Relaxed surfaces of YPd5Te (P4/mmm)

Miller indices refer to the conventional cell with roughly a = 4.2 Å, c = 7.5 Å. A slab's termination, or an adsorbate's site, needn't be the most stable one. Unless it was free, the lattice is the bulk crystal's, which may come from another functional.

A (001) slab with Te beyond the crystal's formula (Pd10Te3Y2), relaxed in r2SCAN:
15
Lattice="4.1875 0 0 0 4.1875 0 0 0 29.9294" pbc="T T F"
Te 2.094 2.094 7.704
Pd 2.094 0 9.311
Pd 0 2.094 9.311
Y 0 0 11.28
Pd 2.094 2.094 11.316
Pd 2.094 0 13.296
Pd 0 2.094 13.296
Te 2.094 2.094 14.965
Pd 2.094 0 16.633
Pd 0 2.094 16.633
Y 0 0 18.649
Pd 2.094 2.094 18.613
Pd 2.094 0 20.618
Pd 0 2.094 20.618
Te 2.094 2.094 22.225
